Relaxed point defects in CuAl3TeS4 (P1)

Each is one defect in a periodic cell, named by the atoms that it adds and removes. Nearby atoms may have rearranged, and its site needn't be the most stable one. Unless it was free, the lattice is the bulk crystal's, which may come from another functional.

Cu in place of one Te atom (Al18Cu7S24Te5, charge -4, atomic moments summing to 0.4 μB), loosely relaxed in r2SCAN:
54
Lattice="-2.2665 3.7252 9.2394 7.816 -4.775 4.6416 1.9706 12.9125 -0.0135" pbc="T T T"
Cu 0.613 1.706 0.298
Al 0.259 3.138 1.985
S 0.999 5.312 2.118
Al 0.902 9.914 2.079
S 2.01 11.829 2.08
Al 3.132 4.986 2.594
Al 4.14 11.488 2.775
S 3.393 0.402 2.887
S 4.304 6.868 2.878
Cu 6.466 6.416 3.603
Cu 5.532 -0.04 3.66
S 7.238 8.579 3.726
Cu 0.895 13.047 3.776
S 6.496 2.147 3.866
S 0.83 8.69 3.935
S -0.09 2.234 4.099
Te 3.101 3.682 4.881
Te 4.166 10.143 4.934
Al 5.577 3.304 5.533
Al 6.113 -3.271 5.562
Al -1.059 3.491 5.621
Al -0.106 9.823 5.624
S 5.618 -0.933 5.793
S 6.555 5.432 5.762
S -0.106 5.584 5.787
S 0.855 11.983 5.846
Al 3.093 11.699 6.603
Al 2.017 5.276 6.706
S 3.212 7.186 6.711
S 2.144 0.762 6.794
Al 4.342 0.323 7.15
Al 5.412 6.932 7.189
S 6.734 8.703 7.303
S 5.52 2.229 7.477
S -0.191 8.685 7.517
S 0.754 15.305 7.579
Cu 7.674 1.807 8.297
Cu 0.98 2.099 8.302
Cu 1.98 8.435 8.276
S 3.008 10.528 8.535
S 1.979 4.158 8.608
Te 4.286 -0.979 9.436
Te 5.273 5.5 9.41
Te -0.404 12.003 9.494
Al 0.533 5.217 10.177
Al 2.112 11.723 10.182
S 2.015 7.342 10.39
S 3.003 13.854 10.386
Al 3.254 0.665 11.202
S 4.352 2.576 11.187
Al 4.155 7.048 11.214
S 5.347 8.94 11.259
Al 7.476 8.625 11.905
Al 6.317 1.919 12.273

Cu in place of one Al atom (Al17Cu7S24Te6, charge -2), relaxed in r2SCAN:
54
Lattice="-2.2665 3.7252 9.2394 7.816 -4.775 4.6416 1.9706 12.9125 -0.0135" pbc="T T T"
Al -0.089 3.453 2.028
S 1.018 5.369 2.105
S 2 11.8 2.061
Al 3.188 4.971 2.604
Al 4.143 11.468 2.629
S 3.367 0.408 2.886
S 4.356 6.862 2.893
Cu 6.568 6.456 3.623
Cu 5.523 0.078 3.729
Cu 0.871 13.066 3.653
S -0.1 2.247 3.912
S 7.492 8.583 3.929
S 0.925 8.695 3.894
S 6.574 2.074 3.99
Te 3.117 3.639 4.871
Te 4.084 10.093 4.859
Al -0.12 9.884 5.487
Al 5.628 3.223 5.553
Al -1.029 3.421 5.57
Al 6.567 9.751 5.577
S 5.543 -1.037 5.833
S 6.54 5.407 5.772
S -0.084 5.552 5.798
S 0.9 12.009 5.778
Al 8.692 5.091 6.637
S 2.221 0.698 6.72
Al 2.114 5.252 6.661
S 3.22 7.173 6.701
Al 3.043 11.702 6.656
Al 4.365 0.359 7.309
Al 5.358 6.74 7.316
S 6.534 8.646 7.505
S -0.073 8.786 7.453
S 0.936 15.24 7.496
S 5.515 2.229 7.582
Cu 7.684 1.857 8.307
Cu 1.108 1.969 8.302
Cu 2.051 8.382 8.316
S 3.062 10.493 8.528
S 2.059 4.074 8.555
Te -0.357 11.998 9.439
Te 4.289 -1.044 9.512
Te -1.362 5.548 9.474
Te 5.261 5.466 9.518
Al 1.156 5.303 10.2
Al 2.108 11.656 10.179
S 2.076 7.36 10.415
S 3.08 13.797 10.409
Al 3.281 0.588 11.305
Cu 4.241 7.052 11.348
S 5.397 8.998 11.274
S 4.371 2.518 11.35
Al 6.519 2.177 11.902
Al 7.445 8.652 11.864

Cu in place of one Al atom (Al17Cu7S24Te6, charge -1, atomic moments summing to 0.8 μB), loosely relaxed in r2SCAN:
54
Lattice="-2.2665 3.7252 9.2394 7.816 -4.775 4.6416 1.9706 12.9125 -0.0135" pbc="T T T"
Al -0.092 3.439 2.031
S 0.998 5.368 2.094
S 2 11.798 2.055
Al 3.159 4.981 2.612
Al 4.144 11.466 2.628
S 3.36 0.412 2.897
S 4.351 6.862 2.888
Cu 6.572 6.409 3.556
Cu 0.883 13.064 3.647
Cu 5.518 0.057 3.71
S -0.092 2.239 3.917
S 7.503 8.548 3.901
S 0.881 8.692 3.896
S 6.548 2.066 4.003
Te 4.087 10.076 4.848
Te 3.097 3.639 4.869
Al -0.084 9.878 5.526
Al 5.586 3.234 5.57
Al -1.024 3.417 5.567
Al 6.572 9.736 5.555
S 5.543 -1.043 5.823
S 6.524 5.406 5.785
S -0.084 5.549 5.799
S 0.925 12 5.77
Al 8.693 5.096 6.641
S 2.217 0.704 6.709
Al 2.105 5.252 6.667
S 3.206 7.178 6.702
Al 3.075 11.69 6.655
Al 4.356 0.362 7.296
Al 5.34 6.778 7.301
S 6.546 8.653 7.497
S -0.08 8.778 7.479
S 0.93 15.238 7.502
S 5.502 2.244 7.595
Cu 7.67 1.838 8.305
Cu 1.12 1.988 8.297
Cu 2.05 8.385 8.326
S 3.067 10.489 8.532
S 2.088 4.078 8.566
Te -0.371 11.984 9.438
Te 4.299 -1.034 9.498
Te -1.359 5.535 9.478
Te 5.267 5.558 9.588
Al 1.154 5.294 10.206
Al 2.109 11.663 10.169
S 2.067 7.371 10.431
S 3.08 13.799 10.401
S 5.434 8.996 11.194
Al 3.282 0.585 11.284
S 4.375 2.518 11.338
Cu 4.26 7.137 11.454
Al 6.518 2.16 11.909
Al 7.502 8.62 11.863

Al in place of one S atom (Al19Cu6S23Te6, charge +1), loosely relaxed in r2SCAN:
54
Lattice="-2.2665 3.7252 9.2394 7.816 -4.775 4.6416 1.9706 12.9125 -0.0135" pbc="T T T"
S 0.859 5.393 2.027
S 2.026 11.778 2.033
Al 2.947 5.021 2.676
Al 4.147 11.414 2.658
S 4.15 6.889 2.908
S 3.315 0.391 2.951
Cu 6.336 6.151 3.288
Cu 5.49 0.06 3.653
Cu 0.975 13.024 3.662
S 7.463 8.325 3.842
S -0.082 2.228 3.896
S 0.755 8.73 3.883
S 6.411 2.21 3.961
Te 4.127 9.961 4.849
Te 3.007 3.631 4.926
Al 6.62 9.639 5.494
Al -0.865 3.434 5.599
Al -0.035 9.938 5.588
S 5.552 -1.101 5.746
Al 5.488 3.28 5.679
S 6.461 5.421 5.799
S -0.046 5.595 5.813
S 1.17 11.92 5.768
Al 7.706 -1.376 6.641
Al 8.679 5.108 6.609
Al 2.102 5.263 6.743
S 3.185 7.201 6.743
Al 3.249 11.547 6.71
S 2.274 0.614 6.763
Al 0.043 13.467 7.076
Al 4.394 0.253 7.248
Al 5.319 6.839 7.294
S 6.614 8.661 7.517
S -0.122 8.808 7.512
S 5.463 2.17 7.623
S -0.785 2.399 7.557
Cu 7.652 1.838 8.327
Cu 2.017 8.419 8.326
Cu 1.321 1.988 8.379
S 2.247 4.096 8.646
S 3.164 10.41 8.669
Te -0.4 12.058 9.316
Te -1.387 5.488 9.451
Te 4.382 -1.102 9.592
Te 5.327 6.049 9.788
Al 1.095 5.17 10.223
Al 2.04 11.665 10.166
S 1.848 7.376 10.442
S 3.1 13.76 10.429
Al 5.655 9.233 10.634
Al 3.272 0.541 11.344
S 4.36 2.489 11.336
Al 3.846 7.5 11.619
Al 6.51 2.162 11.916

Al in place of one S atom (Al19Cu6S23Te6, charge +3), relaxed in r2SCAN:
54
Lattice="-2.2665 3.7252 9.2394 7.816 -4.775 4.6416 1.9706 12.9125 -0.0135" pbc="T T T"
Al -0.083 3.472 2.044
S 0.996 5.408 2.074
Al 0.924 9.888 2.063
S 1.986 11.833 2.082
Al 3.094 4.904 2.653
Al 4.124 11.482 2.693
S 3.364 0.407 2.948
S 4.385 6.735 2.878
Cu 5.573 0.187 3.597
S 6.572 2.359 3.746
Cu -0.119 6.632 3.679
Cu 0.879 13.081 3.664
S -0.124 2.24 3.928
S 0.932 8.685 3.93
Cu 6.233 6.814 4.059
S 7.561 8.594 4.086
Te 4.098 9.932 4.836
Te 3.064 3.542 4.873
Al 5.567 3.295 5.507
Al -0.945 3.454 5.577
Al -0.064 9.831 5.566
Al 6.556 9.853 5.647
S 5.552 -0.966 5.811
S 6.572 5.423 5.814
S -0.091 5.58 5.795
S 1.035 11.979 5.788
Al 3.213 11.596 6.576
Al 2.071 5.17 6.673
S 3.187 7.106 6.683
S 2.176 0.673 6.757
Al 4.346 0.397 7.25
Al 5.284 6.655 7.296
S 5.559 2.229 7.498
S -0.1 8.803 7.535
Al 0.577 13.316 7.546
S 0.775 15.455 7.614
S 6.421 8.648 7.672
Cu 0.917 1.908 8.276
Cu 2.026 8.306 8.256
S 2.065 3.955 8.557
S 3.077 10.406 8.571
Te 5.256 5.376 9.53
Te -1.368 5.547 9.517
Al 5.044 9.446 9.508
Te -0.374 11.91 9.455
Te 4.318 -0.975 9.617
Al 1.115 5.15 10.194
Al 2.108 11.663 10.267
S 1.991 7.307 10.355
S 3.057 13.78 10.461
Al 4.221 7.295 11.044
S 4.38 2.507 11.338
Al 3.217 0.634 11.456
Al 6.52 2.157 11.951

Al in place of one S atom (Al19Cu6S23Te6, charge +5), loosely relaxed in r2SCAN:
54
Lattice="-2.2665 3.7252 9.2394 7.816 -4.775 4.6416 1.9706 12.9125 -0.0135" pbc="T T T"
S 0.863 5.434 1.934
S 1.92 11.813 2.052
Al 4.006 11.365 2.736
S 4.38 6.774 2.866
S 3.262 0.298 2.988
Al 2.656 5.465 3.178
Cu 5.439 -0.101 3.673
Cu 0.924 13.032 3.709
Cu 6.42 6.612 3.835
S -0.134 2.209 3.944
S 0.896 8.657 3.903
S 6.35 2.058 3.992
S 7.517 8.583 4.061
Te 2.978 3.534 4.835
Te 3.996 9.908 4.905
Al -0.048 9.834 5.536
Al 5.486 3.35 5.614
Al -0.926 3.404 5.624
Al 6.491 9.841 5.584
S 5.516 -1.013 5.84
S 6.507 5.442 5.814
S -0.1 5.561 5.8
S 0.922 11.983 5.804
Al 3.116 11.678 6.567
Al 7.696 -1.34 6.731
S 2.149 0.711 6.741
Al 2.008 5.108 6.714
Al 8.681 5.092 6.673
S 3.145 7.029 6.653
Al 4.311 0.439 7.191
Al 5.242 6.695 7.301
Al -0.119 13.423 7.29
S -0.199 8.855 7.536
S 5.483 2.273 7.576
S 6.433 8.655 7.645
S 0.89 15.337 7.599
Cu 1.984 8.571 7.72
Cu 7.702 1.822 8.273
Cu 1.052 1.939 8.372
S 2.212 3.915 8.594
S 3.072 10.398 8.577
Al 5.218 9.839 9.183
Te -0.436 11.953 9.41
Te 5.231 5.308 9.505
Te -1.408 5.579 9.483
Te 4.392 -0.767 9.58
Al 0.837 4.609 10.123
Al 2.022 11.682 10.24
S 2.997 13.763 10.466
S 4.349 2.506 11.31
S 5.394 8.996 11.34
Al 3.137 0.665 11.485
Al 4.798 6.818 11.496
Al 6.495 2.156 11.903

Al in place of one S atom (Al19Cu6S23Te6, charge -1), loosely relaxed in r2SCAN:
54
Lattice="-2.2665 3.7252 9.2394 7.816 -4.775 4.6416 1.9706 12.9125 -0.0135" pbc="T T T"
S 1.014 5.361 2.141
S 2.063 11.846 2.058
Al 4.207 11.486 2.645
Al 3.172 4.965 2.682
S 3.557 0.365 2.888
S 4.306 6.882 2.866
Cu 6.504 6.503 3.619
Cu 5.774 -0.162 3.653
S -0.043 2.239 3.919
S 7.497 8.576 3.936
S 0.855 8.731 3.858
Al 6.961 1.827 4.132
Te 3.245 3.607 4.897
Te 4.068 10.084 4.852
Al -1.037 3.42 5.533
Al -0.139 9.893 5.488
Al 6.55 9.752 5.588
S 5.529 -1.067 5.85
Al 5.806 3.293 5.757
S -0.058 5.527 5.781
S 6.525 5.579 5.811
S 0.863 12.019 5.759
Al 2.132 5.209 6.629
Al 3.032 11.715 6.628
Al 7.708 -1.334 6.674
S 2.201 0.705 6.694
Al 8.65 5.208 6.652
S 3.161 7.184 6.678
Al 4.35 0.383 7.309
Al 5.309 6.852 7.285
S -0.131 8.779 7.439
S 6.518 8.706 7.547
S 0.897 15.251 7.483
S 5.398 2.267 7.785
Cu 7.604 1.859 8.291
Cu 1.079 1.953 8.28
Cu 8.688 8.315 8.262
Cu 2.008 8.404 8.272
S 2.073 4.04 8.532
S 2.977 10.507 8.506
Te 6.249 11.801 9.431
Te -0.552 12.006 9.397
Te 5.223 5.499 9.46
Te -1.321 5.565 9.491
Al 1.994 11.647 10.139
Al 1.197 5.243 10.197
S 2.089 7.376 10.403
S 3.023 13.761 10.378
S 4.39 2.362 11.184
S 5.377 9.123 11.177
Al 3.247 0.481 11.251
Al 4.324 7.139 11.445
Al 7.45 8.672 11.821
Al 6.504 2.12 11.873

Al in place of one S atom (Al19Cu6S23Te6, charge -3), loosely relaxed in r2SCAN:
54
Lattice="-2.2665 3.7252 9.2394 7.816 -4.775 4.6416 1.9706 12.9125 -0.0135" pbc="T T T"
Te 0.831 1.846 0.306
Al 0.914 9.853 1.972
Al -0.047 3.508 2.082
S 2.048 11.77 2.069
S 0.869 5.489 2.261
Al 3.099 4.982 2.586
Al 4.171 11.34 2.651
S 4.358 6.926 2.913
S 3.294 0.269 3.084
Cu 6.513 6.465 3.585
Cu 0.959 13.103 3.65
Cu 5.518 0.128 3.71
S 6.641 2.136 3.932
S 7.512 8.586 3.877
S 0.966 8.699 3.881
S -0.087 2.304 3.974
Te 3.096 3.762 4.899
Te 4.126 10 4.878
Al -0.069 9.92 5.418
Al 5.492 3.289 5.459
Al 6.642 9.784 5.541
Al -0.914 3.55 5.64
S 6.609 5.411 5.739
S 5.577 -1 5.829
S 0.97 12.026 5.752
S -0.026 5.665 6.004
S 3.337 7.14 6.395
S 2.258 0.686 6.648
Al 3.131 11.681 6.614
Al 5.381 6.819 7.171
Al 4.389 0.398 7.276
S -0.176 8.924 7.392
S 5.508 2.282 7.504
S 6.629 8.665 7.465
S 0.946 15.272 7.529
Al 1.931 5.975 7.756
Cu 2.037 8.467 7.92
Cu 1.114 1.888 8.23
Cu 7.595 1.913 8.507
S 3.127 10.463 8.472
S 2.073 3.91 8.641
Te 5.329 5.501 9.395
Te -0.285 11.966 9.443
Te 4.378 -0.972 9.517
Al 1.968 7.42 10.074
Al 2.188 11.589 10.174
Al 1.237 5.118 10.382
S 3.111 13.757 10.362
Al 4.145 7.111 11.237
Al 3.304 0.628 11.28
S 4.356 2.578 11.34
S 5.505 8.968 11.325
Al 7.595 8.623 11.894
Al 6.481 2.218 11.987

Al in place of one S atom (Al19Cu6S23Te6, charge +2, atomic moments summing to 0.5 μB), relaxed in r2SCAN:
54
Lattice="-2.2665 3.7252 9.2394 7.816 -4.775 4.6416 1.9706 12.9125 -0.0135" pbc="T T T"
Al -0.085 3.415 2.031
S 0.925 5.389 2.044
Al 0.895 9.867 1.991
S 1.993 11.801 2.085
Al 3.017 4.967 2.671
Al 4.125 11.448 2.697
S 4.275 6.823 2.891
S 3.335 0.4 2.972
Cu 6.445 6.213 3.261
Cu 5.518 0.1 3.663
Cu 0.92 13.023 3.718
S -0.107 2.222 3.922
S 6.488 2.266 3.906
S 0.837 8.691 3.888
S 7.454 8.404 3.983
Te 3.038 3.596 4.912
Te 4.093 9.947 4.873
Al 5.53 3.312 5.622
Al -0.85 3.436 5.627
Al 6.563 9.718 5.62
Al -0.028 9.873 5.575
S 5.552 -1.065 5.796
S 6.525 5.448 5.776
S -0.052 5.594 5.818
S 1.086 11.914 5.822
Al 2.096 5.232 6.721
S 3.199 7.163 6.736
Al 3.22 11.564 6.709
S 2.214 0.639 6.776
Al 4.364 0.343 7.219
Al 5.297 6.716 7.328
S -0.081 8.798 7.53
S 5.503 2.211 7.58
S 1.017 15.278 7.555
S 6.486 8.653 7.717
Cu 7.672 1.828 8.323
Cu 2.046 8.384 8.324
Cu 1.179 1.978 8.367
S 2.16 4.044 8.617
S 3.239 10.373 8.704
Te -0.382 12.036 9.316
Te -1.385 5.483 9.488
Te 4.431 -0.907 9.624
Te 5.272 5.684 9.706
Al 5.494 9.461 9.956
Al 1.105 5.165 10.232
Al 2.078 11.68 10.192
S 1.937 7.347 10.427
S 3.085 13.783 10.469
S 4.379 2.501 11.372
Al 4.05 7.429 11.413
Al 3.234 0.6 11.464
Al 7.662 8.687 11.689
Al 6.532 2.158 11.958

Al in place of one S atom (Al19Cu6S23Te6, charge +4, atomic moments summing to 0.4 μB), loosely relaxed in r2SCAN:
54
Lattice="-2.2665 3.7252 9.2394 7.816 -4.775 4.6416 1.9706 12.9125 -0.0135" pbc="T T T"
S 0.869 5.435 1.949
S 1.913 11.825 2.063
Al 4.003 11.37 2.729
S 4.377 6.802 2.914
S 3.262 0.3 2.987
Al 2.67 5.469 3.184
Cu 5.444 -0.083 3.676
Cu 0.899 13.047 3.709
Cu 6.487 6.558 3.761
S 6.292 2.069 3.942
S -0.136 2.215 3.945
S 0.898 8.664 3.931
S 7.506 8.584 4.058
Te 3 3.553 4.849
Te 3.996 9.922 4.904
Al -0.137 9.866 5.507
Al 5.532 3.333 5.59
Al -0.948 3.381 5.64
Al 6.488 9.838 5.589
S 5.518 -1.02 5.837
S 6.52 5.448 5.805
S -0.116 5.546 5.805
S 0.925 11.974 5.781
S 3.132 7.045 6.647
Al 3.093 11.689 6.563
Al 7.695 -1.334 6.734
S 2.154 0.71 6.73
Al 2.004 5.121 6.708
Al 8.678 5.097 6.704
Al 4.319 0.443 7.18
Al 5.235 6.679 7.306
S -0.221 8.864 7.519
S 5.485 2.274 7.569
S 6.41 8.663 7.643
S 0.851 15.247 7.574
Cu 1.966 8.587 7.714
Cu 7.696 1.837 8.278
Cu 1.022 1.927 8.348
S 2.18 3.906 8.58
S 3.047 10.421 8.575
Al 5.183 9.842 9.198
Te 5.17 5.323 9.483
Te -1.404 5.586 9.481
Te -0.411 11.981 9.467
Te 4.387 -0.763 9.56
Al 0.849 4.633 10.129
Al 2.027 11.693 10.279
S 3.006 13.776 10.462
S 4.34 2.503 11.31
S 5.319 9.041 11.31
Al 3.144 0.656 11.479
Al 5.347 6.702 11.686
Al 6.487 2.163 11.893
Al 7.569 8.57 11.881

Al in place of one S atom (Al19Cu6S23Te6, charge -2, atomic moments summing to 0.4 μB), loosely relaxed in r2SCAN:
54
Lattice="-2.2665 3.7252 9.2394 7.816 -4.775 4.6416 1.9706 12.9125 -0.0135" pbc="T T T"
Al 0.912 9.892 1.984
Al -0.016 3.538 2.14
S 2.049 11.809 2.061
S 0.925 5.516 2.269
Al 3.159 5.064 2.621
Al 4.167 11.35 2.633
S 4.401 6.972 2.899
S 3.341 0.264 3.065
Cu 6.561 6.511 3.619
Cu 0.937 13.117 3.642
Cu 5.542 0.077 3.744
S 7.591 8.603 3.923
S 0.933 8.743 3.897
S 6.623 2.102 3.963
S -0.074 2.301 4.003
Te 3.113 3.747 4.854
Te 4.126 10.021 4.864
Al -0.101 9.963 5.431
Al 5.5 3.293 5.497
Al 6.64 9.788 5.556
Al -0.944 3.529 5.656
S 6.596 5.421 5.752
S 0.933 12.05 5.753
S 5.613 -1.013 5.859
S -0.032 5.656 6
S 3.323 7.138 6.355
S 2.254 0.678 6.64
Al 3.105 11.683 6.604
Al 5.364 6.833 7.169
Al 4.385 0.384 7.286
S -0.197 8.947 7.397
S 5.52 2.264 7.524
S 6.6 8.675 7.485
S 0.879 15.264 7.549
Al 1.899 5.928 7.633
Cu 2.01 8.445 7.85
Cu 1.055 1.866 8.202
Cu 7.622 1.928 8.499
S 2.118 3.867 8.541
S 3.096 10.447 8.457
Te 5.271 5.491 9.392
Te 4.354 -0.991 9.528
Te -0.31 11.985 9.457
Te -1.235 5.677 9.619
Al 1.853 7.412 9.994
Al 2.178 11.618 10.143
Al 1.467 4.997 10.356
S 3.121 13.765 10.357
Al 3.308 0.609 11.298
Al 4.081 6.999 11.278
S 5.389 8.906 11.324
S 4.372 2.555 11.36
Al 7.512 8.616 11.888
Al 6.496 2.227 11.99

Al in place of one Te atom (Al19Cu6S24Te5, charge +1), relaxed in r2SCAN:
54
Lattice="-2.2665 3.7252 9.2394 7.816 -4.775 4.6416 1.9706 12.9125 -0.0135" pbc="T T T"
S 2.13 11.973 1.867
Al 0.448 3.124 2.025
S 1.107 5.286 2.046
Al 4.236 11.525 2.685
Al 3.212 5.111 2.771
S 3.399 0.459 3.035
S 4.427 6.978 2.96
Cu -0.02 6.678 3.5
Cu 0.917 13.032 3.601
Cu 6.583 6.498 3.662
Cu 5.584 0.02 3.751
S 7.728 8.592 3.945
S 0.928 8.808 3.868
S 0.025 2.115 4.002
S 6.544 2.136 3.953
Te 4.152 10.087 4.88
Te 3.124 3.716 5.01
Al -0.976 3.458 5.441
Al 5.619 3.319 5.597
S -0.055 5.567 5.594
Al -0.123 9.763 5.615
Al 6.673 9.819 5.61
S 5.817 -1.106 5.832
S 6.549 5.486 5.792
S 0.888 11.96 5.796
Al 8.719 5.235 6.616
Al 3.098 11.713 6.682
S 2.27 0.723 6.788
Al 1.98 5.342 6.753
S 3.169 7.22 6.785
Al 4.481 0.311 7.218
Al 5.315 6.819 7.303
S 5.593 2.213 7.534
S -0.191 8.557 7.532
S 6.581 8.649 7.511
S 0.861 15.316 7.507
Cu 1.135 2.013 8.348
Cu 1.977 8.446 8.354
S 3.048 10.499 8.557
S 1.405 4.333 8.699
Al -1.849 4.449 8.744
Te 4.322 -1.078 9.453
Te 5.204 5.371 9.483
Te -0.355 12.024 9.493
Al 2.143 11.7 10.198
S 3.112 13.828 10.435
Al 0.624 5.516 10.521
S 2.025 7.428 10.512
Al 3.332 0.607 11.207
S 4.352 2.545 11.295
Al 4.205 7.006 11.285
S 5.351 8.944 11.293
Al 6.421 1.85 11.857
Al 7.466 8.57 11.89

Al in place of one Te atom (Al19Cu6S24Te5, charge +3), loosely relaxed in r2SCAN:
54
Lattice="-2.2665 3.7252 9.2394 7.816 -4.775 4.6416 1.9706 12.9125 -0.0135" pbc="T T T"
S 1.126 5.401 1.917
S 2.077 11.852 2.028
Al 3.235 4.981 2.669
Al 4.271 11.433 2.711
S 3.291 0.47 2.907
S 4.445 6.851 2.925
Cu -0.087 6.554 3.539
Cu 0.899 13.163 3.634
Cu 5.431 0.205 3.702
Cu 6.631 6.493 3.658
S 6.565 2.165 3.926
S 0.917 8.731 3.878
S -0.069 2.336 3.961
S 7.855 8.584 4.073
Te 3.095 3.598 4.885
Te 4.153 9.999 4.864
Al -0.028 9.979 5.5
Al 5.592 3.324 5.559
Al -1.066 3.48 5.609
Al 6.646 9.777 5.664
S 5.543 -0.955 5.831
S 6.552 5.463 5.78
S -0.036 5.558 5.77
S 0.964 12.091 5.755
Al 8.685 5.087 6.6
S 2.154 0.731 6.722
Al 2.177 5.248 6.696
S 3.217 7.196 6.689
Al 3.114 11.661 6.673
Al 7.436 -0.829 7.122
Al 4.276 0.402 7.302
Al 5.339 6.808 7.283
S -0.04 8.84 7.447
S 5.563 2.21 7.538
S 6.563 8.666 7.576
S 0.851 15.302 7.622
Cu 2.096 8.385 8.314
Cu 1.127 1.971 8.365
S 3.099 10.463 8.545
S 2.032 4.063 8.579
Al -1.781 3.993 9.345
Te 5.273 5.379 9.47
Te 6.254 11.828 9.478
Te -0.297 11.987 9.465
Al 0.764 5.107 10.099
Al 2.197 11.643 10.204
S 1.932 7.253 10.369
S 3.183 13.774 10.488
Al 4.167 7 11.226
Al 3.401 0.547 11.304
Al 6.549 2.441 11.337
S 5.338 8.942 11.262
S 4.392 2.507 11.552
Al 7.438 8.551 11.898

Al in place of one Te atom (Al19Cu6S24Te5, charge -1), relaxed in r2SCAN:
54
Lattice="-2.2665 3.7252 9.2394 7.816 -4.775 4.6416 1.9706 12.9125 -0.0135" pbc="T T T"
Al -0.115 3.235 2.041
S 1.033 5.231 2.009
Al 0.91 9.966 2.019
S 2.029 11.911 2.058
Al 3.17 4.942 2.584
Al 4.158 11.483 2.676
S 3.446 0.358 2.915
S 4.376 6.828 2.884
Cu -0.036 6.577 3.557
Cu 5.595 -0.005 3.681
Cu 6.578 6.603 3.653
S 6.559 2.13 3.905
S 0.894 8.734 3.88
S 7.655 8.694 3.959
S -0.113 2.229 4.063
Te 3.128 3.609 4.837
Te 4.082 10.053 4.868
Al 5.61 3.313 5.538
Al -1.046 3.48 5.621
Al 6.593 9.835 5.584
Al -0.06 9.852 5.573
S -0.047 5.566 5.704
S 6.563 5.471 5.769
S 0.9 12.009 5.816
S 5.506 -0.962 5.852
Al 2.082 5.208 6.641
S 2.17 0.723 6.742
S 3.197 7.146 6.678
Al 3.076 11.69 6.667
Al 5.338 6.829 7.249
Al 4.328 0.41 7.293
S 5.593 2.24 7.498
S -0.125 8.73 7.487
S 6.535 8.692 7.51
S 0.821 15.334 7.604
Cu 1.035 2.012 8.307
Cu 8.675 8.318 8.337
Cu 2.033 8.386 8.268
S 2.199 3.996 8.507
S 3.054 10.477 8.538
Te 4.281 -0.985 9.514
Te 5.292 5.465 9.466
Al -1.414 5.565 9.458
Te -0.36 12.014 9.496
Al 0.969 5.042 10.105
Al 2.135 11.665 10.188
S 2.071 7.278 10.372
S 3.061 13.8 10.429
S 4.351 2.608 11.177
Al 3.293 0.679 11.281
Al 4.228 7.047 11.254
S 5.373 8.978 11.326
Al 6.434 2.046 11.925
Al 7.509 8.638 11.924

Al in place of one Te atom (Al19Cu6S24Te5, charge -3), loosely relaxed in r2SCAN:
54
Lattice="-2.2665 3.7252 9.2394 7.816 -4.775 4.6416 1.9706 12.9125 -0.0135" pbc="T T T"
Al 0.429 1.063 0.151
Al 0.416 3.042 1.659
S 1.062 5.257 2.063
Al 0.894 9.853 2.063
S 1.978 11.791 2.096
Al 3.195 4.998 2.58
Al 4.173 11.565 2.643
S 3.379 0.471 2.821
S 4.364 6.9 2.894
Cu -0.052 6.493 3.65
Cu 5.461 -0.002 3.665
Cu 6.51 6.496 3.654
Cu 0.916 13.116 3.708
S 6.545 2.127 3.918
S -0.06 2.252 3.901
S 0.878 8.644 3.924
S 7.466 8.612 3.906
Te 3.128 3.672 4.864
Te 4.098 10.125 4.857
Al -0.94 3.467 5.509
Al 5.585 3.284 5.557
Al -0.061 9.782 5.613
Al 6.63 9.87 5.588
S 5.528 -0.968 5.805
S 6.561 5.426 5.796
S -0.057 5.566 5.804
S 0.904 11.961 5.786
Al 3.091 11.744 6.648
Al 2.044 5.243 6.686
S 3.22 7.172 6.702
S 2.197 0.766 6.762
Al 4.366 0.354 7.236
Al 5.347 6.819 7.275
S 5.586 2.213 7.51
S -0.08 8.73 7.547
S 6.566 8.67 7.496
S 0.886 15.231 7.47
Al -1.315 6.737 7.898
Cu 1.079 2.09 8.318
Cu 2.072 8.445 8.304
S 3.093 10.549 8.534
S 2.055 4.152 8.608
Te 4.333 -0.962 9.514
Te 5.291 5.431 9.492
Te -0.335 11.992 9.484
Al 0.524 5.297 10.022
Al 2.172 11.724 10.19
S 2.13 7.39 10.402
S 3.098 13.854 10.426
Al 3.354 0.706 11.29
Al 4.215 7.053 11.273
S 5.4 8.955 11.336
S 4.486 2.572 11.388
Al 7.54 8.589 11.883

Al in place of one Te atom (Al19Cu6S24Te5, charge +2, atomic moments summing to 0.4 μB), relaxed in r2SCAN:
54
Lattice="-2.2665 3.7252 9.2394 7.816 -4.775 4.6416 1.9706 12.9125 -0.0135" pbc="T T T"
S 1.144 5.377 1.878
S 2.089 11.947 1.96
Al 3.244 4.991 2.665
Al 4.227 11.475 2.672
S 3.364 0.448 2.943
S 4.455 6.862 2.91
Cu 0.888 13.092 3.639
Cu 5.536 0.122 3.677
Cu 6.637 6.526 3.677
S 6.582 2.154 3.93
S -0.068 2.299 3.923
S 0.895 8.713 3.876
S 7.825 8.63 4.034
Te 4.134 10.04 4.848
Te 3.118 3.616 4.88
Al 5.617 3.33 5.554
Al -1.022 3.485 5.569
Al -0.1 9.781 5.601
Al 6.629 9.789 5.633
S -0.041 5.561 5.703
S 5.553 -0.954 5.83
S 6.564 5.479 5.791
S 0.893 11.993 5.784
Al 8.711 5.183 6.647
Al 2.123 5.272 6.644
S 2.146 0.712 6.705
S 3.218 7.197 6.693
Al 3.068 11.653 6.662
Al 7.433 -0.817 7.149
Al 4.276 0.402 7.295
Al 5.34 6.821 7.298
S 5.563 2.212 7.52
S -0.135 8.644 7.553
S 6.555 8.688 7.557
S 0.871 15.36 7.596
Cu 7.731 1.739 8.144
Cu 1.127 1.97 8.341
Cu 2.037 8.384 8.297
S 2.007 4.078 8.536
S 3.085 10.457 8.536
Al -1.672 4.388 9.057
Te 4.287 -1.039 9.515
Te 5.251 5.383 9.479
Te -0.316 12.045 9.501
Al 0.898 5.127 10.17
Al 2.183 11.654 10.184
S 1.988 7.272 10.391
S 3.137 13.792 10.451
Al 4.21 7.009 11.244
Al 3.35 0.62 11.298
S 5.362 8.959 11.29
S 4.394 2.549 11.375
Al 7.469 8.582 11.914
Al 6.483 1.953 11.958
